Relaxed point defects in CaGa2O4 (Pnma)

Each is one defect in a periodic cell, named by the atoms that it adds and removes. Nearby atoms may have rearranged, and its site needn't be the most stable one. Unless it was free, the lattice is the bulk crystal's, which may come from another functional.

One interstitial O atom (Ca16Ga32O65, charge -2), loosely relaxed in r2SCAN:
113
Lattice="-9.1143 -5.9678 0 9.1143 -5.9678 0 0 -5.9678 10.5643" pbc="T T T"
O 1.126 -9.729 0.223
O -8.025 -6.714 0.223
O 1.074 -6.714 0.203
O 1.125 -3.696 0.223
O -2.523 -6.699 0.505
O -5.273 -6.71 0.745
O 3.822 -9.667 0.761
O 3.808 -6.715 0.758
O 3.811 -3.773 0.758
Ga -0.743 -6.713 1.018
Ga -0.729 -9.697 1.064
Ga 8.377 -6.715 1.085
Ga -0.729 -3.732 1.059
Ga 5.141 -8.236 1.166
Ga -3.798 -8.059 1.213
Ga -3.81 -5.352 1.2
Ga 5.137 -5.185 1.168
Ca 2.27 -11.188 1.618
Ca -6.842 -8.209 1.614
Ca 2.216 -8.211 1.616
Ca 2.212 -5.22 1.618
O -2.673 -9.678 1.69
O 6.421 -6.712 1.685
O -2.672 -3.745 1.69
O -0.261 -8.188 2.248
O -0.263 -5.24 2.247
O -0.243 -11.188 2.268
O -0.243 -2.242 2.268
O -3.195 -6.727 2.609
O -4.977 -8.307 2.993
O 4.325 -8.191 2.995
O 4.324 -5.237 2.997
O -4.964 -5.121 2.995
O 1.843 -12.683 3.575
Ca -2.343 -11.189 3.62
O 1.828 -9.664 3.577
Ca 6.772 -8.208 3.622
O 1.862 -6.716 3.556
O 1.825 -3.769 3.579
Ca -2.328 -8.24 3.775
Ca -2.337 -5.193 3.758
Ga 0.603 -11.197 4.082
Ga -8.511 -8.204 4.081
Ga 0.585 -8.201 4.077
Ga -5.214 -6.714 4.088
Ga 0.58 -5.229 4.077
Ga -5.341 -9.718 4.188
Ga 3.775 -9.679 4.189
Ga 3.812 -6.715 4.169
O -0.75 -12.684 4.504
O -0.725 -9.722 4.514
O -0.726 -6.713 4.523
O -0.73 -3.712 4.514
O 5.639 -6.715 5.036
O -3.5 -9.728 5.056
O 5.616 -9.673 5.058
O -3.502 -6.715 5.167
O -5.639 -11.206 5.508
O 3.477 -11.176 5.525
O -5.638 -8.217 5.523
O 3.477 -8.191 5.508
O 0.758 -14.172 6.029
O 0.759 -11.194 6.03
O 0.757 -8.199 6.023
O 0.754 -5.23 6.025
Ga -0.574 -12.685 6.447
Ga -3.8 -11.191 6.374
Ga 5.274 -11.192 6.402
Ga -0.563 -9.7 6.449
Ga 8.548 -9.699 6.449
Ga -3.843 -8.206 6.4
Ga 5.315 -8.206 6.374
Ga -0.574 -6.716 6.457
Ca 2.366 -12.682 6.877
Ca -6.761 -9.706 6.913
Ca 2.357 -9.688 6.915
Ca 2.349 -6.715 6.924
O -1.846 -14.184 6.961
O -1.846 -11.183 6.96
O -1.854 -8.212 6.965
O -1.855 -5.219 6.968
O -4.309 -12.684 7.537
O -4.332 -9.688 7.541
O 4.784 -9.707 7.545
O 4.782 -12.683 7.602
O 0.299 -15.698 8.227
O 0.282 -12.682 8.24
O 0.304 -9.664 8.224
O 0.241 -6.715 8.262
O -6.429 -11.203 8.835
O 2.708 -11.185 8.849
O 2.689 -8.189 8.838
O 2.708 -14.179 8.852
Ca -2.182 -12.68 8.932
Ca -2.226 -9.689 8.901
Ca 6.889 -9.706 8.905
Ca -2.204 -6.713 8.92
Ga 0.785 -14.197 9.417
Ga -5.098 -12.682 9.379
Ga 3.981 -12.68 9.392
Ga 0.789 -11.165 9.416
Ga -5.147 -9.706 9.397
Ga 3.968 -9.686 9.403
Ga -8.342 -11.198 9.456
Ga 0.772 -8.199 9.456
O -3.867 -14.248 9.727
O -3.87 -11.114 9.711
O 5.319 -11.206 9.791
O -3.796 -8.189 9.79
O -0.957 -14.315 10.205
O -0.952 -11.044 10.195
O 8.059 -11.206 10.308
O -1.057 -8.19 10.307

One interstitial O atom (Ca16Ga32O65), loosely relaxed in r2SCAN:
113
Lattice="-9.1143 -5.9678 0 9.1143 -5.9678 0 0 -5.9678 10.5643" pbc="T T T"
O 1.1 -9.707 0.244
O -8.079 -6.733 0.198
O 1.099 -6.701 0.245
O 1.036 -3.708 0.198
O 3.823 -9.698 0.787
O -5.219 -6.671 0.823
O 3.822 -6.712 0.787
O 3.897 -3.773 0.824
Ga -0.725 -9.698 1.129
Ga -0.725 -6.714 1.13
Ga 8.359 -6.7 1.127
Ga -0.755 -3.743 1.127
Ga -3.904 -8.206 1.215
Ga 5.155 -8.206 1.193
Ga -3.937 -5.211 1.231
Ga 5.179 -5.235 1.232
Ca -6.864 -8.205 1.523
Ca 2.225 -11.202 1.638
Ca 2.225 -5.208 1.638
Ca 2.22 -8.205 1.662
O 6.428 -6.715 1.738
O -2.687 -3.729 1.737
O -2.649 -9.706 1.757
O -2.649 -6.706 1.757
O -0.21 -11.192 2.302
O -0.203 -8.206 2.309
O -0.21 -5.218 2.303
O -0.227 -2.238 2.28
O -4.773 -8.205 3.011
O 4.325 -8.205 3.004
O -4.777 -5.208 3.027
O 4.336 -5.234 3.027
O 1.88 -12.685 3.572
O 1.875 -9.7 3.613
O 1.874 -6.709 3.612
O 1.88 -3.727 3.572
Ca -2.333 -11.191 3.686
Ca -2.335 -8.205 3.677
Ca 6.779 -8.206 3.664
Ca -2.334 -5.221 3.685
Ga 0.6 -11.199 4.106
Ga -8.499 -8.206 4.083
Ga 0.593 -8.204 4.125
Ga 0.599 -5.211 4.107
Ga -5.299 -9.692 4.182
Ga 3.825 -9.693 4.186
Ga -5.299 -6.718 4.181
Ga 3.824 -6.716 4.187
O -0.735 -12.691 4.511
O -0.739 -9.703 4.525
O -0.741 -6.708 4.525
O -0.736 -3.721 4.512
O -3.483 -9.696 5.068
O 5.628 -9.687 5.076
O -3.483 -6.714 5.069
O 5.628 -6.723 5.075
O -5.621 -11.17 5.516
O 3.494 -11.207 5.517
O -5.632 -8.205 5.525
O 3.487 -8.205 5.517
O 0.753 -14.173 6.042
O 0.733 -11.208 6.049
O 0.733 -5.201 6.049
O 0.715 -8.205 6.069
Ga -3.814 -11.191 6.393
Ga 5.3 -11.185 6.394
Ga -3.822 -8.205 6.391
Ga 5.307 -8.204 6.407
Ga -0.585 -12.691 6.452
Ga -0.63 -9.706 6.461
Ga 8.53 -9.689 6.453
Ga -0.631 -6.704 6.461
Ca 2.328 -9.747 6.827
Ca 2.328 -6.661 6.829
Ca 2.346 -12.69 6.933
Ca -6.768 -9.688 6.933
O -1.854 -14.173 6.992
O -1.889 -11.217 6.961
O -1.901 -8.204 6.974
O -1.889 -5.193 6.962
O -4.329 -12.69 7.6
O 4.779 -12.675 7.587
O -4.335 -9.704 7.587
O 4.785 -9.687 7.601
O 0.253 -15.66 8.286
O 0.253 -12.683 8.285
O 0.051 -9.758 8.29
O 0.053 -6.651 8.29
O 2.11 -8.206 8.424
O 2.69 -14.173 8.876
Ca -2.139 -12.684 8.942
O -6.402 -11.21 8.888
O 2.711 -11.169 8.887
Ca -2.248 -9.709 8.922
Ca 6.976 -9.693 8.941
Ca -2.248 -6.702 8.922
Ga 3.954 -12.697 9.411
Ga -4.998 -12.588 9.441
Ga 4.114 -9.793 9.44
Ga -5.158 -9.682 9.411
Ga 0.496 -8.204 9.433
Ga 0.769 -14.171 9.487
Ga -8.371 -11.197 9.471
Ga 0.742 -11.179 9.472
O 3.045 -8.205 9.501
O -3.764 -11.158 9.832
O 5.35 -11.22 9.833
O -3.834 -8.205 9.811
O -3.652 -14.173 9.873
O -1.018 -14.174 10.36
O -1.076 -11.205 10.373
O 8.039 -11.175 10.372
O -1.174 -8.206 10.375

One interstitial O atom (Ca16Ga32O65, charge +2), loosely relaxed in r2SCAN:
113
Lattice="-9.1143 -5.9678 0 9.1143 -5.9678 0 0 -5.9678 10.5643" pbc="T T T"
O 0.979 -9.625 0.221
O 0.952 -6.805 0.213
O -8.018 -6.697 0.226
O 1.104 -3.748 0.228
O -5.205 -6.788 0.729
O 3.945 -3.622 0.716
O 3.799 -9.701 0.757
O 3.8 -6.696 0.755
Ga 8.37 -6.732 1.108
Ga -0.744 -3.715 1.106
Ga -0.743 -9.785 1.235
Ga 5.148 -8.196 1.197
Ga -0.779 -6.644 1.207
Ga -3.941 -5.196 1.196
Ga 5.196 -5.213 1.203
Ga -4.014 -8.162 1.475
Ca 2.233 -11.191 1.639
Ca -6.922 -8.207 1.625
Ca 2.208 -8.204 1.648
Ca 2.235 -5.221 1.636
O 6.429 -6.717 1.701
O -2.687 -3.725 1.703
O -2.694 -6.689 1.819
O -2.647 -9.754 1.923
O -0.181 -11.241 2.306
O -0.27 -8.207 2.265
O -0.209 -5.194 2.296
O -0.218 -2.242 2.275
O 4.318 -8.204 2.986
O -4.815 -5.232 2.982
O 4.292 -5.213 2.983
O -4.868 -8.206 3.092
O 1.876 -12.687 3.585
O 1.868 -9.695 3.572
O 1.865 -6.721 3.569
O 1.872 -3.737 3.579
Ca -2.335 -11.213 3.71
Ca 6.774 -8.211 3.65
Ca -2.344 -5.219 3.687
Ca -2.296 -8.22 3.765
Ga 0.62 -11.204 4.118
Ga -8.509 -8.212 4.09
Ga 0.615 -8.21 4.112
Ga 0.612 -5.222 4.107
Ga -5.33 -9.723 4.224
Ga 3.811 -9.697 4.168
Ga -5.332 -6.695 4.225
Ga 3.808 -6.718 4.17
O -0.722 -12.7 4.504
O -0.705 -9.711 4.521
O -0.712 -6.714 4.515
O -0.727 -3.728 4.495
O 5.62 -9.702 5.046
O -3.497 -9.706 5.072
O -3.497 -6.717 5.063
O 5.618 -6.722 5.058
O -5.643 -11.2 5.517
O 3.467 -11.191 5.508
O 3.474 -8.209 5.5
O -5.636 -8.211 5.555
O 0.765 -14.181 6.044
O 0.752 -11.209 6.062
O 0.749 -8.207 6.059
O 0.752 -5.215 6.053
Ga -0.561 -12.704 6.42
Ga -3.821 -11.184 6.371
Ga 5.291 -11.208 6.358
Ga 8.561 -9.689 6.406
Ga -3.821 -8.21 6.403
Ga 5.289 -8.212 6.364
Ga -0.579 -9.7 6.463
Ga -0.58 -6.721 6.459
O -1.86 -14.178 6.932
Ca 2.361 -12.681 6.921
O -1.852 -11.179 6.932
Ca -6.753 -9.71 6.919
Ca 2.34 -9.698 6.897
Ca 2.342 -6.722 6.906
O -1.849 -5.242 6.924
O -1.86 -8.209 6.974
O 4.757 -9.737 7.543
O -4.352 -12.669 7.564
O 4.808 -12.678 7.585
O -4.307 -9.707 7.589
O 0.225 -15.642 8.29
O 0.221 -12.717 8.294
O 0.244 -9.704 8.288
O 0.24 -6.708 8.288
Ca 6.951 -9.819 8.711
O 2.735 -14.173 8.849
Ca -2.159 -12.534 8.76
O -6.443 -11.157 8.895
O 2.669 -11.221 8.894
Ca -2.202 -9.662 8.932
O 2.749 -8.205 8.892
Ca -2.199 -6.733 8.937
Ga 3.918 -9.779 9.344
Ga 0.904 -14.185 9.392
O -3.647 -14.104 9.363
Ga 4.006 -12.682 9.392
Ga -5.197 -12.586 9.369
Ga -5.112 -9.684 9.391
Ga -8.394 -11.184 9.477
Ga 0.722 -11.196 9.474
Ga 0.765 -8.207 9.463
O -3.805 -11.186 9.808
O 5.308 -11.178 9.798
O -3.8 -8.2 9.819
O -1.052 -8.203 10.334
O -1.455 -14.113 10.373
O -1.088 -11.185 10.359
O 8.021 -11.164 10.366
O -2.86 -14.568 10.503

One interstitial O atom (Ca16Ga32O65, charge -1, atomic moments summing to 0.9 μB), loosely relaxed in r2SCAN:
113
Lattice="-9.1143 -5.9678 0 9.1143 -5.9678 0 0 -5.9678 10.5643" pbc="T T T"
O 1.044 -9.674 0.202
O -8.08 -6.709 0.162
O 1.065 -6.711 0.216
O 1.045 -3.746 0.201
O 3.816 -9.675 0.738
O -5.296 -6.712 0.739
O 3.789 -6.713 0.743
O 3.816 -3.75 0.739
Ga -0.793 -9.68 1.069
Ga -0.757 -6.712 1.085
Ga 8.362 -6.71 1.115
Ga -0.79 -3.742 1.069
Ga -3.976 -8.2 1.172
Ga 5.133 -8.201 1.16
Ga -3.976 -5.227 1.171
Ga 5.133 -5.226 1.16
Ca 2.232 -11.134 1.495
Ca -6.882 -8.255 1.494
Ca 2.199 -8.201 1.627
Ca 2.199 -5.221 1.627
O -2.738 -9.671 1.676
O -2.703 -6.713 1.7
O 6.379 -6.713 1.671
O -2.737 -3.755 1.676
O -0.408 -11.116 2.259
O -0.245 -8.194 2.265
O -0.245 -5.229 2.265
O -0.409 -2.304 2.259
O -7.727 -6.711 2.758
O -4.823 -8.189 3
O 4.301 -8.208 2.983
O -4.823 -5.235 3
O 4.301 -5.217 2.984
Ca -2.338 -11.189 3.626
O 1.861 -9.716 3.562
Ca -2.341 -8.211 3.633
Ca 6.776 -8.203 3.626
O 1.858 -6.711 3.566
Ca -2.341 -5.212 3.632
O 1.86 -3.706 3.562
Ga 0.619 -11.23 4.071
Ga -8.495 -8.157 4.071
Ga 0.581 -8.218 4.088
Ga 0.581 -5.203 4.09
Ga -5.305 -9.693 4.188
Ga 3.81 -9.699 4.188
Ga -5.239 -6.712 4.228
Ga 3.805 -6.713 4.17
O -0.741 -12.679 4.51
O -0.745 -9.68 4.497
O -0.75 -6.711 4.496
O -0.745 -3.742 4.496
O 2.016 -12.678 4.561
O -3.453 -9.721 5.031
O 5.661 -9.672 5.032
O -3.461 -6.712 5.048
O 5.628 -6.714 5.032
O -5.629 -11.196 5.507
O 3.485 -8.196 5.507
O 3.579 -11.09 5.596
O -5.533 -8.301 5.596
O 0.748 -8.194 6.03
O 0.748 -5.229 6.03
O 0.69 -14.228 6.087
O 0.691 -11.131 6.087
Ga -0.577 -12.681 6.447
Ga -3.801 -11.196 6.365
Ga 5.333 -11.165 6.4
Ga -0.595 -9.702 6.437
Ga 8.519 -9.69 6.436
Ga -3.778 -8.228 6.399
Ga 5.313 -8.199 6.366
Ga -0.586 -6.712 6.432
Ca 2.344 -12.68 6.849
Ca -6.783 -9.703 6.917
Ca 2.331 -9.689 6.917
Ca 2.343 -6.712 6.905
O -1.878 -14.161 6.979
O -1.878 -11.199 6.979
O -1.857 -8.208 6.968
O -1.859 -5.215 6.967
O -4.331 -12.681 7.555
O 4.825 -12.681 7.567
O -4.281 -9.725 7.581
O 4.832 -9.669 7.582
O 0.227 -6.71 8.235
O 0.219 -15.67 8.273
O 0.233 -12.679 8.274
O 0.219 -9.687 8.274
O 2.691 -14.176 8.843
O 2.692 -11.187 8.843
Ca -2.222 -12.68 8.904
O -6.428 -11.187 8.862
Ca -2.219 -9.703 8.909
Ca 6.895 -9.689 8.909
O 2.686 -8.207 8.863
Ca -2.219 -6.712 8.919
Ga 0.743 -14.17 9.442
Ga -5.143 -12.681 9.366
Ga 3.96 -12.682 9.36
Ga -8.403 -11.188 9.431
Ga 0.744 -11.189 9.442
Ga -5.139 -9.695 9.365
Ga 3.974 -9.7 9.365
Ga 0.711 -8.199 9.431
O -3.817 -14.168 9.793
O -3.817 -11.194 9.793
O 5.295 -11.192 9.781
O -3.819 -8.203 9.781
O -1.092 -14.161 10.315
O -1.091 -11.198 10.315
O 8.016 -11.183 10.294
O -1.098 -8.207 10.294

One interstitial O atom (Ca16Ga32O65, charge +1, atomic moments summing to 0.9 μB), loosely relaxed in r2SCAN:
113
Lattice="-9.1143 -5.9678 0 9.1143 -5.9678 0 0 -5.9678 10.5643" pbc="T T T"
O 1.079 -9.737 0.237
O 1.07 -6.712 0.243
O 1.079 -3.687 0.236
O 3.818 -9.689 0.76
O -5.255 -6.711 0.795
O 3.792 -6.712 0.773
O 3.817 -3.734 0.759
Ga -0.739 -9.688 1.107
O -8.225 -6.712 1.113
Ga -0.744 -6.711 1.116
Ga 8.099 -6.709 1.148
Ga -0.738 -3.733 1.105
Ga -3.926 -8.198 1.176
Ga 5.101 -8.224 1.191
Ga -3.927 -5.223 1.176
Ga 5.1 -5.199 1.19
Ca 2.192 -8.192 1.646
Ca 2.191 -5.232 1.646
O -2.693 -9.699 1.69
O -2.664 -6.711 1.705
O -2.692 -3.723 1.689
Ca 2.334 -11.115 1.762
Ca -6.779 -8.277 1.761
O 6.328 -6.712 1.752
O -0.224 -8.205 2.293
O -0.224 -5.217 2.292
O -0.353 -11.148 2.356
O -0.351 -2.274 2.355
O -4.768 -8.208 3.018
O 4.298 -8.213 3.007
O -4.768 -5.214 3.018
O 4.298 -5.211 3.007
O 1.86 -9.7 3.611
O 1.863 -6.712 3.598
O 1.861 -3.724 3.611
O 1.865 -12.68 3.656
Ca -2.382 -11.18 3.695
Ca -2.344 -8.204 3.655
Ca 6.733 -8.213 3.695
Ca -2.344 -5.221 3.655
Ga 0.576 -11.194 4.137
Ga -8.537 -8.197 4.138
Ga 0.589 -8.204 4.115
Ga 0.589 -5.218 4.115
Ga -5.296 -9.699 4.215
Ga 3.818 -9.691 4.215
Ga -5.29 -6.711 4.218
Ga 3.798 -6.712 4.194
O -0.759 -12.681 4.539
O -0.752 -9.693 4.529
O -0.743 -6.712 4.519
O -0.753 -3.732 4.527
O -3.483 -9.694 5.073
O 5.631 -9.698 5.072
O -3.475 -6.712 5.067
O 5.614 -6.713 5.068
O -5.632 -11.184 5.527
O 3.487 -11.189 5.53
O -5.627 -8.203 5.529
O 3.482 -8.207 5.527
O 0.731 -14.172 6.067
O 0.731 -11.189 6.067
O 0.737 -8.212 6.055
O 0.737 -5.213 6.055
Ga -3.816 -11.188 6.407
Ga 5.309 -11.189 6.395
Ga -3.805 -8.202 6.395
Ga 5.298 -8.202 6.407
Ga -0.599 -12.68 6.481
Ga -0.608 -9.701 6.46
Ga 8.505 -9.692 6.46
Ga -0.593 -6.714 6.452
Ca 2.342 -12.681 6.93
Ca -6.769 -9.688 6.908
Ca 2.345 -9.705 6.907
Ca 2.348 -6.713 6.911
O -1.874 -14.172 6.994
O -1.874 -11.189 6.994
O -1.865 -8.208 6.989
O -1.865 -5.218 6.989
O -4.318 -12.679 7.584
O 4.794 -12.68 7.581
O -4.311 -9.687 7.583
O 4.803 -9.704 7.582
O 0.213 -15.626 8.27
O 0.235 -12.681 8.294
O 0.214 -9.733 8.27
O 0.224 -6.713 8.253
O -6.415 -11.162 8.812
O 2.7 -8.23 8.811
O 2.688 -14.171 8.879
Ca -2.208 -12.681 8.935
O 2.688 -11.189 8.878
Ca -2.22 -9.692 8.94
Ca 6.893 -9.7 8.941
Ca -2.218 -6.713 8.89
Ga -5.141 -12.678 9.392
Ga 3.971 -12.679 9.396
Ga -8.388 -11.111 9.36
Ga -5.145 -9.688 9.378
Ga 3.968 -9.702 9.376
Ga 0.729 -8.28 9.361
Ga 0.756 -14.158 9.479
Ga 0.755 -11.203 9.475
O -3.813 -14.172 9.802
O -3.813 -11.187 9.802
O 5.312 -11.197 9.815
O -3.802 -8.195 9.816
O -1.066 -14.184 10.344
O -1.066 -11.176 10.342
O 8.087 -11.242 10.342
O -1.026 -8.149 10.343
O -7.645 -12.679 10.417

One interstitial O atom (Ca16Ga32O65, charge +2), relaxed in HSE06:
113
Lattice="-9.1143 -5.9678 0 9.1143 -5.9678 0 0 -5.9678 10.5643" pbc="T T T"
O 0.97 -9.627 0.226
O 0.944 -6.805 0.214
O -8.017 -6.701 0.228
O 1.104 -3.75 0.229
O -5.197 -6.79 0.723
O 3.95 -3.618 0.714
O 3.8 -9.7 0.754
O 3.8 -6.694 0.754
Ga 8.373 -6.735 1.11
Ga -0.742 -3.715 1.106
Ga -0.747 -9.792 1.246
Ga 5.148 -8.191 1.194
Ga -0.779 -6.639 1.212
Ga -3.934 -5.192 1.19
Ga 5.203 -5.205 1.2
Ga -4.015 -8.16 1.481
Ca 2.235 -11.194 1.64
Ca -6.93 -8.208 1.619
Ca 2.206 -8.204 1.646
Ca 2.239 -5.22 1.635
O 6.427 -6.716 1.696
O -2.691 -3.722 1.697
O -2.693 -6.685 1.818
O -2.645 -9.759 1.925
O -0.176 -11.245 2.306
O -0.278 -8.206 2.263
O -0.209 -5.192 2.296
O -0.219 -2.244 2.273
O 4.316 -8.205 2.983
O -4.819 -5.234 2.979
O 4.287 -5.213 2.981
O -4.868 -8.208 3.097
O 1.874 -12.688 3.589
O 1.864 -9.695 3.572
O 1.861 -6.721 3.57
O 1.871 -3.736 3.583
Ca -2.335 -11.212 3.715
Ca 6.776 -8.212 3.651
Ca -2.345 -5.22 3.692
Ca -2.291 -8.221 3.774
Ga 0.623 -11.206 4.119
Ga -8.506 -8.213 4.092
Ga 0.617 -8.209 4.116
Ga 0.614 -5.222 4.109
Ga -5.326 -9.723 4.224
Ga 3.812 -9.697 4.161
Ga -5.331 -6.7 4.225
Ga 3.809 -6.718 4.164
O -0.723 -12.701 4.507
O -0.704 -9.708 4.524
O -0.713 -6.715 4.52
O -0.727 -3.729 4.498
O 5.617 -9.702 5.042
O -3.496 -9.706 5.076
O -3.497 -6.716 5.066
O 5.615 -6.721 5.053
O -5.642 -11.2 5.516
O 3.467 -11.194 5.508
O 3.475 -8.211 5.498
O -5.633 -8.214 5.564
O 0.765 -14.184 6.043
O 0.752 -11.212 6.057
O 0.749 -8.208 6.057
O 0.752 -5.215 6.05
Ga -0.56 -12.708 6.415
Ga -3.826 -11.185 6.372
Ga 5.287 -11.207 6.362
Ga 8.561 -9.689 6.403
Ga -3.821 -8.21 6.409
Ga 5.284 -8.212 6.362
Ga -0.581 -9.701 6.463
Ga -0.583 -6.72 6.462
O -1.857 -14.181 6.924
Ca 2.362 -12.682 6.92
O -1.847 -11.182 6.932
Ca -6.752 -9.711 6.918
Ca 2.34 -9.7 6.886
Ca 2.342 -6.723 6.897
O -1.846 -5.239 6.931
O -1.856 -8.209 6.979
O 4.759 -9.734 7.543
O -4.347 -12.668 7.563
O 4.81 -12.679 7.587
O -4.303 -9.707 7.591
O 0.217 -15.642 8.296
O 0.211 -12.718 8.298
O 0.248 -9.706 8.287
O 0.245 -6.707 8.291
Ca -2.158 -12.525 8.743
Ca 6.953 -9.823 8.705
O 2.736 -14.173 8.852
O -6.442 -11.156 8.897
O 2.669 -11.22 8.894
Ca -2.2 -9.657 8.94
O 2.752 -8.204 8.891
Ca -2.198 -6.733 8.947
Ga 3.912 -9.779 9.347
Ga 0.906 -14.186 9.394
O -3.614 -14.11 9.37
Ga 4.006 -12.678 9.396
Ga -5.198 -12.584 9.368
Ga -5.111 -9.684 9.394
Ga -8.397 -11.184 9.481
Ga 0.717 -11.198 9.473
Ga 0.767 -8.207 9.459
O -3.805 -11.182 9.806
O 5.307 -11.178 9.8
O -3.8 -8.198 9.821
O -1.045 -8.203 10.331
O -1.506 -14.117 10.366
O -1.086 -11.183 10.354
O 8.025 -11.169 10.367
O -2.865 -14.546 10.485

One interstitial O atom (Ca16Ga32O65, charge +1, atomic moments summing to 0.9 μB), loosely relaxed in HSE06:
113
Lattice="-9.1143 -5.9678 0 9.1143 -5.9678 0 0 -5.9678 10.5643" pbc="T T T"
O 1.075 -9.74 0.23
O 1.064 -6.712 0.243
O 1.075 -3.684 0.228
O 3.818 -9.69 0.761
O -5.25 -6.712 0.796
O 3.787 -6.712 0.77
O 3.818 -3.734 0.76
Ga -0.727 -9.697 1.119
O -8.191 -6.714 1.088
Ga -0.742 -6.712 1.124
Ga -0.727 -3.727 1.117
Ga -3.918 -8.2 1.173
Ga 5.097 -8.225 1.191
Ga 8.1 -6.71 1.157
Ga -3.918 -5.223 1.173
Ga 5.097 -5.199 1.191
Ca 2.189 -8.194 1.638
Ca 2.189 -5.231 1.638
O -2.695 -9.699 1.685
O -2.666 -6.712 1.707
O -2.694 -3.724 1.685
Ca 2.356 -11.109 1.776
Ca -6.758 -8.283 1.776
O 6.326 -6.712 1.751
O -0.347 -11.161 2.342
O -0.223 -8.204 2.295
O -0.223 -5.219 2.294
O -0.343 -2.262 2.34
O -4.769 -8.208 3.019
O 4.293 -8.213 3.008
O -4.769 -5.214 3.019
O 4.293 -5.21 3.008
O 1.858 -9.701 3.609
O 1.86 -6.711 3.597
O 1.859 -3.723 3.61
O 1.869 -12.679 3.656
Ca -2.376 -11.176 3.696
Ca -2.344 -8.202 3.665
Ca 6.738 -8.214 3.696
Ca -2.343 -5.22 3.665
Ga 0.566 -11.195 4.126
Ga -8.546 -8.194 4.126
Ga 0.591 -8.204 4.122
Ga 0.591 -5.218 4.122
Ga -5.29 -9.702 4.215
Ga 3.824 -9.689 4.215
Ga -5.287 -6.711 4.22
Ga 3.802 -6.712 4.189
O -0.766 -12.679 4.535
O -0.755 -9.685 4.532
O -0.743 -6.711 4.523
O -0.755 -3.737 4.531
O -3.484 -9.693 5.074
O 5.63 -9.699 5.074
O -3.479 -6.712 5.069
O 5.61 -6.712 5.066
O -5.629 -11.184 5.528
O 3.493 -11.187 5.53
O -5.621 -8.204 5.53
O 3.485 -8.207 5.528
O 0.728 -14.168 6.054
O 0.728 -11.191 6.053
O 0.736 -8.211 6.057
O 0.736 -5.213 6.057
Ga -3.819 -11.191 6.41
Ga 5.306 -11.189 6.402
Ga -0.617 -9.703 6.45
Ga 8.498 -9.687 6.45
Ga -3.809 -8.204 6.402
Ga 5.296 -8.202 6.41
Ga -0.602 -12.679 6.471
Ga -0.59 -6.711 6.45
Ca 2.335 -12.68 6.916
Ca -6.773 -9.684 6.895
Ca 2.342 -9.707 6.894
Ca 2.351 -6.712 6.904
O -1.875 -14.169 6.991
O -1.876 -11.19 6.991
O -1.863 -8.205 6.994
O -1.863 -5.219 6.993
O -4.322 -12.68 7.586
O 4.797 -12.68 7.583
O -4.312 -9.69 7.585
O 4.803 -9.703 7.584
O 0.21 -15.617 8.262
O 0.233 -12.68 8.293
O 0.209 -9.743 8.262
O 0.241 -6.712 8.259
O -6.424 -11.167 8.827
O 2.69 -8.227 8.825
O 2.685 -14.171 8.879
Ca -2.206 -12.68 8.942
O 2.685 -11.19 8.879
Ca -2.225 -6.712 8.892
Ca -2.228 -9.692 8.952
Ca 6.887 -9.7 8.951
Ga -8.395 -11.097 9.339
Ga 0.719 -8.295 9.338
Ga -5.137 -12.68 9.398
Ga 3.967 -12.68 9.398
Ga -5.155 -9.69 9.383
Ga 3.96 -9.703 9.383
Ga 0.749 -14.154 9.473
Ga 0.749 -11.206 9.473
O -3.815 -14.172 9.805
O -3.815 -11.187 9.805
O 5.307 -11.198 9.822
O -3.808 -8.194 9.822
O -1.061 -14.187 10.348
O 8.099 -11.252 10.337
O -1.061 -11.174 10.348
O -1.015 -8.14 10.337
O -7.633 -12.681 10.452
